Relaxed structures from a DFT study of N on O's site in amorphous In-Ga-Zn oxide (In:Ga:Zn = 1:4:1)

They can include metastable forms and reference structures, such as a clean host or a free molecule. Learned potentials proposed many of the starting structures, and made any amorphous part.

A periodic cell (Ga48In12NO101Zn12, charge +1), relaxed in r2SCAN:
174
Lattice="12.8856 0 0 0 12.8856 0 0 0 12.8856" pbc="T T T"
In 11.847 8.198 0.099
O 7.349 3.163 0.217
In 1.752 3.311 0.155
O 9.601 4.307 0.17
Ga 1.884 7.857 0.174
O 12.179 3.128 0.264
O 3.88 3.846 0.399
O 4.805 11.785 0.409
Ga 6.531 0.053 0.634
O 5.709 8.417 0.621
Ga 9.039 2.448 0.659
O 3.68 6.562 0.92
O 8.518 0.581 0.986
O 5.404 1.472 1.042
O 2.856 9.181 1.009
Ga 1.872 10.761 0.951
O 8.163 8.949 1.064
Ga 11.52 11.71 1.165
O 12.416 0.438 1.298
Ga 10.189 5.719 1.3
O 0.023 10.457 1.265
O 0.599 7.485 1.414
Zn 5.911 10.244 1.392
Ga 7.251 7.341 1.452
O 1.519 4.581 1.821
Ga 4.312 8.028 1.908
In 3.834 0.585 2.044
Zn 3.543 4.97 1.97
O 10.963 8.229 2.005
O 7.008 11.687 1.964
O 2.189 12.202 2.028
O 2.19 1.975 2.088
Ga 11.696 3.239 2.109
O 10.077 2.409 2.195
O 8.724 6.237 2.301
O 11.506 5.042 2.404
Zn 9.444 9.375 2.411
N 10.25 11.183 2.543
Ga 8.656 12.365 2.539
Ga 0.862 0.683 2.56
Zn 0.349 6.007 2.73
O 5.897 6.85 2.67
O 4.819 9.522 2.829
In 12.604 9.164 2.93
O 12.88 2.436 3.321
Ga 1.638 3.431 3.321
O 3.49 4.055 3.708
O 11.162 10.83 3.735
O 6.257 3.76 3.802
O 3.002 7.079 3.843
O 8.355 0.443 4.039
O 4.346 1.19 3.998
Zn 9.74 1.838 4.014
Ga 9.197 6.764 4.005
O 8.761 8.5 3.99
O 1.353 9.918 4.085
O 0.19 7.521 4.163
O 0.805 0.185 4.364
Ga 4.831 2.881 4.444
O 1.133 4.89 4.444
Ga 6.056 6.704 4.461
In 4.808 10.059 4.743
Ga 1.968 8.292 4.81
O 3.506 11.711 4.818
O 9.306 3.541 4.863
Ga 7.581 3.972 4.949
Ga 2.982 5.51 4.888
O 11.044 0.908 5.029
O 10.59 6.206 5.018
Ga 1.69 11.563 4.956
O 7.728 5.966 5.077
Ga 12.744 1.62 5.364
O 6.162 8.364 5.363
Ga 4.739 0.081 5.536
O 6.034 11.509 5.503
Ga 7.598 12.501 5.522
O 4.806 5.879 5.603
Zn 7.953 9.167 5.614
Ga 10.574 10.631 5.594
O 8.753 10.9 5.55
Ga 12.068 7.287 5.672
O 6.302 1.112 5.88
O 1.512 2.582 5.892
O 11.905 3.405 5.862
Ga 10.476 4.532 5.933
O 3.518 8.917 5.917
O 11.156 8.853 6.213
O 4.297 3.235 6.25
Ga 0.62 4.32 6.275
O 1.158 8.05 6.574
O 7.047 3.807 6.714
O 2.35 5.232 6.682
O 1.31 11.257 6.733
O 12.467 5.904 6.811
In 10.496 0.568 6.971
Ga 5.369 4.594 7.006
Ga 8.105 6.176 7.042
O 8.445 0.262 7.14
O 3.716 0.639 7.09
Ga 2.898 2.294 7.057
In 5.085 7.833 7.102
O 8.599 7.964 7.112
O 11.199 11.506 7.064
O 12.584 1.049 7.333
Zn 7.026 1.988 7.389
O 9.51 5.089 7.457
In 2.319 9.67 7.536
Ga 1.888 6.71 7.647
O 6.345 6.197 7.68
Ga 10.327 8.364 7.812
O 4.037 10.89 8.018
Zn 0.059 11.979 8.056
O 0.177 3.942 8.259
O 3.45 7.484 8.297
O 10.286 2.199 8.386
O 6.276 9.099 8.403
Ga 12.124 2.426 8.535
Ga 3.35 12.494 8.575
Ga 12.172 5.575 8.7
O 5.2 4.189 8.822
O 11.021 7.059 8.886
O 9.53 9.591 8.946
Ga 8.124 12.64 8.875
O 2.721 2.396 9.001
O 0.942 6.373 9.198
Ga 7.909 8.68 9.205
Ga 5.43 10.538 9.151
O 6.447 12.046 9.155
O 1.668 12.658 9.228
O 7.414 1.551 9.312
Zn 9.618 5.785 9.617
O 8.071 6.9 9.605
O 2.105 9.453 9.561
O 12.501 10.941 9.821
Ga 4.062 3.305 9.93
In 6.377 5.658 9.858
In 9.176 2.691 10.032
O 9.449 12.356 10.035
Ga 1.529 1.338 10.16
O 12.565 1.644 10.156
O 11.115 4.605 10.177
Zn 3.457 8.204 10.157
O 4.218 12.743 10.296
Ga 5.958 0.689 10.414
O 8.184 4.446 10.462
In 10.591 10.664 10.466
Ga 1.719 5.664 10.659
O 3.283 4.699 10.818
O 5.056 7.083 10.764
O 4.668 10.003 10.786
Ga 1.007 10.22 10.766
O 5.13 2.285 11.043
O 7.562 9.259 10.984
O 2.593 7.035 11.565
Zn 5.841 8.651 11.631
Ga 3.931 11.489 11.689
O 7.033 0.051 11.755
O 9.872 1.866 11.843
O 0.676 4.735 11.767
Zn 9.044 0.013 11.928
O 5.904 4.9 11.939
O 0.607 8.828 11.924
O 10.317 9.113 11.871
O 1.567 1.548 11.974
Ga 11.698 4.63 11.972
O 2.113 11.209 12.007
Ga 4.26 5.864 12.085
In 12.044 1.211 12.169
Ga 8.65 8.453 12.223
Ga 7.873 4.807 12.313
O 10.935 12.094 12.317
O 11.133 6.275 12.665
O 7.956 6.683 12.659
Ga 5.488 3.019 12.781

A periodic cell (Ga48In12NO101Zn12, charge +1), relaxed in HSE06:
174
Lattice="12.8856 0 0 0 12.8856 0 0 0 12.8856" pbc="T T T"
Ga 1.856 7.903 0.146
In 11.83 8.168 0.098
O 7.316 3.135 0.211
O 12.16 3.138 0.247
In 1.767 3.309 0.158
O 9.537 4.286 0.2
O 3.877 3.749 0.436
O 4.857 11.71 0.352
O 5.722 8.405 0.61
Ga 6.519 12.882 0.621
Ga 9.012 2.431 0.667
O 3.732 6.527 0.905
O 8.515 0.566 0.991
O 5.39 1.407 1.034
O 2.855 9.178 1.005
Ga 1.904 10.784 0.954
O 8.179 8.929 1.057
Ga 11.535 11.723 1.175
O 12.426 0.455 1.299
Ga 10.165 5.665 1.3
O 0.064 10.499 1.292
Ga 7.262 7.333 1.449
O 0.597 7.483 1.386
Zn 5.89 10.235 1.395
O 1.523 4.58 1.811
Zn 3.557 4.938 1.949
Ga 4.327 8.011 1.881
O 10.998 8.287 1.997
O 7.027 11.658 1.954
O 2.226 12.236 2.012
In 3.826 0.65 2.096
O 2.178 1.988 2.119
Ga 11.688 3.227 2.097
O 10.072 2.4 2.19
O 8.74 6.251 2.307
O 11.502 5.027 2.393
Zn 9.451 9.379 2.405
Ga 8.656 12.356 2.539
Ga 0.86 0.692 2.568
N 10.268 11.197 2.557
Zn 0.341 6.016 2.714
O 5.915 6.856 2.672
O 4.808 9.495 2.828
In 12.622 9.193 2.924
O 12.872 2.446 3.318
Ga 1.617 3.452 3.318
O 3.473 4.065 3.716
O 11.14 10.839 3.731
O 6.247 3.755 3.819
O 2.988 7.087 3.861
O 8.361 0.418 4.047
O 4.355 1.214 4.031
Zn 9.723 1.836 4.013
Ga 9.194 6.768 4.014
O 8.778 8.503 3.994
O 1.353 9.935 4.095
O 0.183 7.547 4.155
O 0.801 0.195 4.367
O 1.123 4.896 4.443
Ga 4.807 2.913 4.465
Ga 6.051 6.709 4.462
In 4.794 10.067 4.725
Ga 1.966 8.308 4.813
O 3.506 11.726 4.818
O 9.283 3.542 4.86
Ga 2.969 5.521 4.886
O 11.038 0.943 5.049
Ga 7.566 3.987 4.96
O 10.591 6.202 5.018
Ga 1.691 11.579 4.965
O 7.724 5.973 5.081
Ga 12.737 1.64 5.376
O 6.15 8.365 5.358
O 6.028 11.5 5.475
Ga 7.598 12.486 5.532
Ga 4.742 0.081 5.55
O 4.805 5.875 5.595
Zn 7.944 9.162 5.606
Ga 10.567 10.63 5.592
O 8.75 10.892 5.569
Ga 12.063 7.288 5.656
O 6.313 1.072 5.915
O 1.498 2.591 5.92
O 11.898 3.431 5.858
Ga 10.455 4.528 5.92
O 3.527 8.939 5.915
O 11.155 8.851 6.212
O 4.288 3.242 6.271
Ga 0.613 4.335 6.276
O 1.176 8.076 6.572
O 7.029 3.801 6.717
O 2.344 5.25 6.674
O 1.322 11.27 6.741
O 12.507 5.943 6.816
In 10.496 0.573 6.975
Ga 5.362 4.604 7.012
O 11.204 11.52 7.042
O 3.71 0.649 7.101
Ga 2.889 2.301 7.074
Ga 8.097 6.189 7.055
In 5.082 7.839 7.091
O 8.603 7.967 7.108
O 8.461 0.244 7.155
O 12.562 1.065 7.346
Zn 7.039 1.983 7.393
O 9.498 5.09 7.439
In 2.324 9.681 7.528
Ga 1.879 6.724 7.637
O 6.332 6.202 7.669
Ga 10.331 8.357 7.806
O 4.031 10.9 8.022
Zn 0.057 11.988 8.054
O 0.151 3.949 8.247
O 3.449 7.501 8.278
O 10.27 2.188 8.42
O 6.286 9.097 8.385
Ga 12.104 2.438 8.551
Ga 3.346 12.5 8.581
Ga 12.191 5.589 8.701
O 5.191 4.212 8.832
O 11.023 7.051 8.87
Ga 8.131 12.627 8.884
O 2.722 2.419 9.02
O 9.54 9.57 8.951
Ga 5.438 10.534 9.123
O 0.968 6.36 9.204
Ga 7.915 8.662 9.189
O 6.459 12.031 9.162
O 1.671 12.684 9.232
O 7.413 1.534 9.316
O 2.079 9.459 9.542
Zn 9.629 5.761 9.604
O 8.071 6.871 9.552
O 12.492 10.953 9.832
Ga 4.067 3.324 9.947
In 6.385 5.652 9.853
In 9.144 2.661 10.052
Zn 3.46 8.225 10.132
O 9.437 12.315 10.054
Ga 1.522 1.357 10.165
O 12.563 1.666 10.17
O 11.153 4.633 10.184
O 4.231 12.723 10.291
Ga 5.961 0.673 10.417
O 8.189 4.432 10.467
In 10.593 10.643 10.467
Ga 1.746 5.685 10.676
O 5.073 7.083 10.742
O 4.665 9.973 10.743
Ga 1 10.224 10.76
O 3.3 4.715 10.856
O 5.127 2.271 11.032
O 7.575 9.218 10.97
O 2.604 7.074 11.564
Zn 5.849 8.652 11.62
Ga 3.947 11.455 11.663
O 7.041 0.057 11.754
O 9.858 1.861 11.848
O 0.713 4.751 11.785
Zn 9.054 0 11.942
O 5.895 4.891 11.927
O 0.57 8.844 11.922
O 10.319 9.092 11.861
O 1.551 1.566 11.976
Ga 11.747 4.643 11.96
O 2.134 11.186 11.999
Ga 4.294 5.908 12.065
In 12.036 1.219 12.172
Ga 8.654 8.434 12.223
Ga 7.844 4.785 12.315
O 10.955 12.103 12.328
O 11.121 6.245 12.683
O 7.953 6.667 12.658
Ga 5.473 2.97 12.782

A periodic cell (Ga48In12NO101Zn12, net moment 1 μB), relaxed in r2SCAN:
174
Lattice="12.8856 0 0 0 12.8856 0 0 0 12.8856" pbc="T T T"
O 9.745 4.405 0.143
In 11.891 8.279 0.073
In 1.732 3.346 0.15
O 12.199 3.096 0.298
O 7.399 3.363 0.279
Ga 1.95 7.837 0.267
O 4.583 12.172 0.302
O 3.89 4.056 0.361
Ga 6.354 0.169 0.466
Ga 9.069 2.564 0.607
O 5.802 8.419 0.627
O 8.39 0.766 0.816
Ga 1.818 10.781 0.911
O 5.414 1.675 1.029
O 3.645 6.686 0.988
O 2.89 9.257 1.005
Ga 11.479 11.701 1.015
O 12.405 0.397 1.234
O 12.833 10.4 1.224
Ga 10.353 6.01 1.348
O 8.191 8.98 1.283
O 0.625 7.531 1.49
Ga 7.352 7.279 1.565
Zn 6.449 10.042 1.596
O 1.548 4.607 1.836
O 6.859 11.842 1.805
In 3.792 0.631 1.883
O 10.89 7.987 1.928
Ga 4.39 8.168 1.852
O 2.135 1.985 1.978
N 9.929 11.251 1.976
O 2.134 12.193 2.015
Ga 11.687 3.26 2.121
Zn 3.546 5.066 2.051
O 10.071 2.409 2.172
O 8.75 6.123 2.336
Ga 8.541 12.495 2.264
O 11.565 5.066 2.393
Ga 0.831 0.662 2.519
O 5.923 6.858 2.701
Zn 9.685 9.43 2.684
Zn 0.405 5.984 2.8
In 12.674 9.073 2.949
O 5.025 9.553 2.861
O 0.001 2.407 3.308
Ga 1.677 3.4 3.304
O 3.513 3.999 3.712
O 6.223 3.826 3.776
O 8.395 0.32 3.941
O 4.231 1.174 3.87
O 3.007 6.966 3.922
Zn 9.737 1.782 3.976
Ga 9.197 6.682 4.032
O 8.71 8.403 4
O 1.509 9.827 4.034
O 11.27 10.175 3.999
O 0.206 7.45 4.23
O 0.808 0.13 4.327
Ga 4.95 2.755 4.497
O 1.139 4.814 4.47
Ga 6.047 6.711 4.494
In 4.858 10.057 4.792
O 9.278 3.464 4.876
Ga 7.566 3.969 4.902
Ga 2.014 8.212 4.85
Ga 1.713 11.497 4.895
O 3.54 11.666 4.862
O 11.042 0.845 4.983
Ga 3.016 5.391 4.954
O 10.593 6.13 5.04
O 7.725 5.942 5.097
Ga 12.75 1.561 5.332
Ga 4.747 0.124 5.404
O 6.196 8.369 5.426
O 6.102 11.619 5.431
Ga 7.818 12.229 5.39
O 6.085 1.456 5.638
O 4.821 5.907 5.669
Ga 12.065 7.214 5.721
Zn 8.052 9.008 5.705
Ga 10.767 10.41 5.714
O 8.889 10.728 5.661
O 1.491 2.529 5.898
O 11.892 3.339 5.861
Ga 10.46 4.45 5.95
O 3.574 8.888 5.953
O 4.229 3.336 6.235
Ga 0.603 4.263 6.282
O 11.227 8.696 6.468
O 1.206 8.003 6.609
O 7.066 3.876 6.702
O 2.318 5.168 6.728
O 1.283 11.189 6.674
In 10.477 0.483 6.916
O 12.453 5.838 6.858
O 8.353 0.288 6.971
O 3.744 0.658 7.013
Ga 2.91 2.309 7.03
Ga 5.365 4.607 7.031
Ga 8.105 6.039 7.061
Zn 6.987 1.984 7.22
In 5.107 7.824 7.161
O 8.63 7.82 7.179
O 11.181 11.447 7.162
O 12.571 0.972 7.275
O 9.541 4.998 7.497
In 2.323 9.647 7.529
Ga 1.887 6.652 7.686
O 6.372 6.203 7.751
Ga 10.293 8.227 7.97
O 4.032 10.882 7.995
Zn 0.07 11.933 8.036
O 10.28 2.109 8.322
O 0.149 3.864 8.276
O 3.466 7.396 8.329
Ga 12.121 2.326 8.484
O 6.278 9.121 8.493
Ga 3.35 12.514 8.474
Ga 12.133 5.47 8.734
O 5.197 4.211 8.837
Ga 8.071 12.724 8.768
O 2.725 2.387 8.966
O 11.019 6.956 9.049
O 9.516 9.525 9.034
O 6.39 12.127 9.026
O 7.396 1.625 9.176
O 0.902 6.322 9.214
Ga 5.412 10.595 9.166
O 1.672 12.64 9.16
Ga 7.872 8.721 9.376
O 2.142 9.419 9.563
Zn 9.589 5.848 9.803
O 8.033 6.96 9.79
O 12.507 10.857 9.783
In 9.239 2.812 9.935
Ga 4.033 3.321 9.912
In 6.329 5.704 9.907
O 9.38 12.379 9.933
Ga 1.551 1.318 10.119
O 12.576 1.561 10.107
O 11.026 4.481 10.201
Zn 3.411 8.124 10.174
O 4.174 12.867 10.185
Ga 5.929 0.794 10.302
In 10.578 10.737 10.438
O 8.164 4.488 10.483
Ga 1.661 5.633 10.691
Ga 1.015 10.188 10.748
O 3.253 4.713 10.779
O 5.007 7.152 10.827
O 4.674 10.168 10.827
O 5.154 2.373 11.041
O 7.545 9.367 11.128
O 6.969 0.085 11.627
O 2.551 6.971 11.627
Ga 3.831 11.659 11.613
O 0.596 4.681 11.749
Zn 5.766 8.758 11.66
Zn 8.992 0.135 11.814
O 9.872 1.953 11.767
O 1.612 1.594 11.919
O 0.689 8.82 11.945
Ga 11.589 4.598 12.027
O 5.932 5.015 11.961
O 10.308 9.261 11.968
O 2.038 11.264 11.964
In 12.049 1.242 12.125
Ga 4.207 5.845 12.144
O 10.953 12.185 12.154
Ga 7.974 4.929 12.335
Ga 8.651 8.599 12.381
O 11.217 6.353 12.586
O 8.079 6.773 12.743
Ga 5.534 3.176 12.775

A periodic cell (Ga48In12NO101Zn12, net moment 1 μB), relaxed in HSE06:
174
Lattice="12.8856 0 0 0 12.8856 0 0 0 12.8856" pbc="T T T"
In 1.737 3.349 0.147
O 9.74 4.407 0.14
In 11.891 8.266 0.074
O 12.188 3.091 0.284
O 7.397 3.372 0.277
O 3.896 4.061 0.349
Ga 1.949 7.847 0.269
O 4.574 12.185 0.3
Ga 6.344 0.17 0.463
Ga 9.064 2.57 0.606
O 5.814 8.434 0.628
O 8.388 0.775 0.817
Ga 1.822 10.79 0.91
O 5.406 1.676 1.012
O 3.66 6.691 0.984
O 2.888 9.261 1.008
Ga 11.492 11.707 1.012
O 12.416 0.401 1.229
O 12.845 10.412 1.241
Ga 10.358 5.999 1.347
O 8.199 8.976 1.288
O 0.63 7.539 1.492
Ga 7.365 7.28 1.571
Zn 6.461 10.038 1.62
O 1.557 4.604 1.824
Ga 4.399 8.182 1.83
O 6.866 11.845 1.788
In 3.791 0.645 1.879
O 10.906 7.99 1.921
O 2.139 1.988 1.976
Zn 3.551 5.061 2.042
N 9.933 11.265 1.97
O 2.142 12.207 2.004
Ga 11.69 3.254 2.108
O 10.073 2.413 2.166
O 8.765 6.129 2.336
Ga 8.535 12.504 2.257
O 11.573 5.057 2.379
Ga 0.837 0.666 2.519
O 5.942 6.862 2.704
Zn 9.703 9.424 2.689
Zn 0.407 5.985 2.8
O 5.029 9.538 2.873
In 12.681 9.077 2.951
O 0.008 2.409 3.293
Ga 1.676 3.406 3.29
O 3.508 3.998 3.714
O 6.222 3.804 3.782
O 8.404 0.302 3.943
O 4.244 1.169 3.861
O 2.994 6.966 3.95
Zn 9.729 1.787 3.973
Ga 9.19 6.68 4.034
O 8.705 8.396 3.998
O 11.27 10.154 4.002
O 1.501 9.829 4.051
O 0.201 7.46 4.236
O 0.806 0.132 4.327
Ga 4.946 2.747 4.504
O 1.139 4.804 4.463
Ga 6.04 6.72 4.496
In 4.848 10.059 4.792
O 9.261 3.465 4.875
Ga 7.554 3.977 4.909
Ga 2.008 8.217 4.864
Ga 1.711 11.501 4.905
O 3.537 11.666 4.868
O 11.038 0.868 4.995
Ga 3.01 5.386 4.953
O 10.588 6.126 5.034
O 7.718 5.943 5.096
Ga 12.748 1.566 5.338
Ga 4.745 0.121 5.402
O 6.185 8.369 5.432
O 6.101 11.615 5.414
Ga 7.818 12.218 5.393
O 6.075 1.446 5.647
O 4.823 5.901 5.664
Ga 12.053 7.208 5.713
Zn 8.047 9.002 5.699
Ga 10.764 10.398 5.711
O 8.889 10.722 5.659
O 11.886 3.35 5.847
O 1.478 2.529 5.919
Ga 10.448 4.447 5.938
O 3.583 8.902 5.964
O 4.225 3.333 6.239
Ga 0.595 4.265 6.277
O 11.222 8.687 6.472
O 1.223 8.013 6.619
O 7.052 3.871 6.7
O 2.308 5.171 6.718
O 1.294 11.187 6.684
In 10.478 0.481 6.913
O 12.465 5.849 6.855
O 8.362 0.271 6.978
O 3.735 0.658 7.014
Ga 2.907 2.309 7.033
Ga 5.361 4.612 7.027
Ga 8.099 6.05 7.059
O 11.183 11.453 7.139
Zn 6.994 1.98 7.217
In 5.109 7.829 7.164
O 8.633 7.822 7.178
O 12.553 0.975 7.282
O 9.528 5 7.476
In 2.331 9.65 7.532
O 6.369 6.207 7.743
Ga 1.889 6.651 7.683
Ga 10.293 8.22 7.972
O 4.024 10.886 8.018
Zn 0.07 11.931 8.034
O 10.272 2.087 8.346
O 0.122 3.86 8.265
O 3.472 7.391 8.319
Ga 12.11 2.322 8.496
O 6.279 9.123 8.502
Ga 3.349 12.521 8.48
Ga 12.139 5.471 8.727
O 5.188 4.235 8.836
Ga 8.073 12.724 8.777
O 2.731 2.396 8.969
O 11.017 6.943 9.037
O 6.395 12.126 9.034
O 9.525 9.504 9.051
O 7.4 1.618 9.179
O 0.912 6.303 9.212
Ga 5.415 10.599 9.171
O 1.675 12.66 9.163
Ga 7.873 8.713 9.379
O 2.131 9.408 9.557
Zn 9.588 5.838 9.793
O 8.024 6.946 9.771
O 12.502 10.854 9.796
In 9.232 2.808 9.944
Ga 4.036 3.336 9.91
In 6.325 5.708 9.903
O 9.365 12.344 9.946
Ga 1.554 1.332 10.121
O 12.582 1.573 10.119
O 11.029 4.481 10.204
Zn 3.4 8.106 10.165
O 4.18 12.866 10.186
Ga 5.929 0.793 10.304
In 10.581 10.727 10.447
O 8.169 4.483 10.482
Ga 1.659 5.633 10.701
Ga 1.016 10.18 10.748
O 3.251 4.72 10.779
O 5.003 7.147 10.83
O 4.683 10.175 10.83
O 5.158 2.38 11.027
O 7.553 9.343 11.131
O 6.964 0.093 11.631
O 2.542 6.972 11.635
Ga 3.835 11.659 11.613
Zn 5.767 8.754 11.656
Zn 8.992 0.135 11.818
O 9.863 1.954 11.763
O 0.6 4.678 11.756
O 1.619 1.616 11.914
O 5.934 5.015 11.945
Ga 11.591 4.596 12.022
O 0.68 8.827 11.959
O 10.313 9.257 11.975
O 2.046 11.251 11.962
In 12.046 1.243 12.124
Ga 4.21 5.843 12.141
O 10.965 12.191 12.156
Ga 7.974 4.931 12.33
Ga 8.655 8.598 12.391
O 11.221 6.346 12.591
O 8.08 6.772 12.749
Ga 5.536 3.178 12.763

A periodic cell (Ga48In12NO101Zn12, charge -1), relaxed in r2SCAN:
174
Lattice="12.8856 0 0 0 12.8856 0 0 0 12.8856" pbc="T T T"
In 1.759 3.35 0.131
O 9.731 4.39 0.148
In 11.863 8.293 0.085
O 12.202 3.057 0.265
O 7.358 3.407 0.329
Ga 1.927 7.846 0.262
O 4.546 12.188 0.294
O 3.905 4.121 0.372
Ga 6.333 0.187 0.491
Ga 9.003 2.561 0.629
O 5.77 8.445 0.619
O 8.299 0.791 0.83
Ga 1.758 10.794 0.893
O 5.372 1.696 1.022
O 3.613 6.724 0.988
O 2.854 9.282 0.991
Ga 11.37 11.68 1.051
O 12.401 0.363 1.171
O 12.795 10.388 1.222
Ga 10.341 6.026 1.347
O 8.149 8.944 1.327
O 0.607 7.525 1.487
Ga 7.342 7.256 1.584
Zn 6.462 10.052 1.608
O 1.54 4.606 1.823
Ga 4.359 8.218 1.823
N 9.823 11.199 1.829
In 3.757 0.632 1.855
O 10.859 7.961 1.929
O 6.773 11.867 1.85
O 2.105 1.982 1.964
O 2.098 12.191 2.011
O 10.07 2.375 2.15
Ga 11.672 3.244 2.094
Zn 3.529 5.111 2.066
Ga 8.542 12.413 2.221
O 8.74 6.093 2.347
O 11.564 5.049 2.358
Ga 0.788 0.654 2.496
O 5.907 6.842 2.7
Zn 9.692 9.521 2.729
Zn 0.393 5.974 2.797
O 5.017 9.549 2.872
In 12.663 9.066 2.951
O 12.864 2.392 3.285
Ga 1.662 3.391 3.282
O 3.502 3.992 3.698
O 4.214 1.171 3.848
O 6.209 3.835 3.766
O 8.374 0.288 3.918
Zn 9.722 1.714 3.948
O 2.994 6.934 3.931
Ga 9.201 6.696 4.025
O 8.716 8.412 4.004
O 1.519 9.812 4.03
O 11.301 10.075 4.093
O 0.208 7.431 4.232
O 0.793 0.124 4.317
Ga 4.938 2.752 4.472
O 1.131 4.788 4.467
Ga 6.045 6.698 4.491
O 9.27 3.426 4.837
Ga 2.01 8.195 4.846
In 4.862 10.052 4.802
Ga 7.566 3.96 4.877
Ga 1.708 11.49 4.88
O 3.537 11.659 4.855
O 11.037 0.84 5.012
Ga 3.01 5.362 4.963
O 10.601 6.117 5.018
O 7.728 5.928 5.087
Ga 12.745 1.554 5.34
Ga 4.748 0.122 5.376
O 6.196 8.356 5.432
O 6.107 11.618 5.437
Ga 7.838 12.203 5.372
O 6.066 1.468 5.616
O 4.818 5.903 5.677
Ga 12.057 7.209 5.722
Zn 8.057 8.984 5.716
O 8.892 10.707 5.722
O 11.893 3.328 5.83
Ga 10.775 10.377 5.771
O 1.481 2.514 5.903
Ga 10.453 4.422 5.901
O 3.575 8.875 5.951
O 4.219 3.347 6.211
Ga 0.59 4.247 6.284
O 11.239 8.665 6.536
O 1.205 7.996 6.606
O 7.068 3.87 6.686
O 2.302 5.151 6.733
O 1.288 11.192 6.67
In 10.482 0.48 6.944
O 12.456 5.831 6.861
O 8.352 0.299 6.956
O 3.743 0.653 6.987
Ga 2.917 2.311 7.019
Ga 5.365 4.596 7.032
Ga 8.117 5.989 7.059
Zn 6.982 1.972 7.194
In 5.106 7.807 7.165
O 8.635 7.769 7.162
O 11.18 11.443 7.198
O 12.576 0.964 7.321
O 9.558 4.942 7.458
In 2.319 9.637 7.518
Ga 1.865 6.638 7.688
O 6.383 6.19 7.754
Ga 10.261 8.182 7.997
O 4.023 10.875 7.984
Zn 0.079 11.924 8.046
O 0.115 3.841 8.281
O 3.452 7.385 8.323
O 10.325 2.041 8.423
Ga 3.345 12.514 8.446
O 6.268 9.117 8.512
Ga 12.163 2.277 8.585
Ga 12.097 5.441 8.727
O 5.186 4.209 8.836
Ga 8.06 12.724 8.752
O 2.746 2.403 8.928
O 9.492 9.509 9.03
O 6.375 12.136 9.003
O 10.997 6.923 9.08
O 7.39 1.629 9.161
O 0.877 6.3 9.211
Ga 5.4 10.603 9.163
O 1.678 12.655 9.164
Ga 7.851 8.734 9.425
O 2.12 9.415 9.553
O 8.024 6.97 9.81
O 12.492 10.856 9.777
In 9.201 2.832 9.929
Ga 4.022 3.318 9.93
In 6.315 5.711 9.907
O 9.337 12.353 9.936
Zn 9.601 5.904 9.976
Ga 1.66 1.315 10.17
O 12.689 1.612 10.249
O 11.006 4.463 10.225
Zn 3.396 8.128 10.165
O 4.17 12.882 10.156
Ga 5.923 0.802 10.301
In 10.559 10.728 10.433
O 8.155 4.506 10.503
Ga 1.653 5.636 10.691
Ga 0.998 10.187 10.743
O 3.261 4.743 10.764
O 4.997 7.177 10.822
O 4.647 10.196 10.819
O 5.201 2.404 11.028
O 7.527 9.392 11.162
O 6.921 0.053 11.633
O 2.535 6.985 11.62
Ga 3.804 11.697 11.603
Zn 5.735 8.793 11.663
O 2.149 1.728 11.838
O 9.777 1.935 11.767
O 0.595 4.695 11.766
Zn 8.927 0.067 11.852
O 5.928 5.043 11.949
O 0.663 8.821 11.941
O 10.292 9.199 11.908
O 2.006 11.286 11.948
Ga 11.592 4.589 12.041
In 11.838 1.215 12.132
Ga 4.2 5.867 12.146
O 10.908 12.172 12.115
Ga 7.952 4.943 12.358
Ga 8.633 8.644 12.436
O 11.195 6.35 12.567
Ga 5.508 3.194 12.78
O 8.075 6.779 12.757
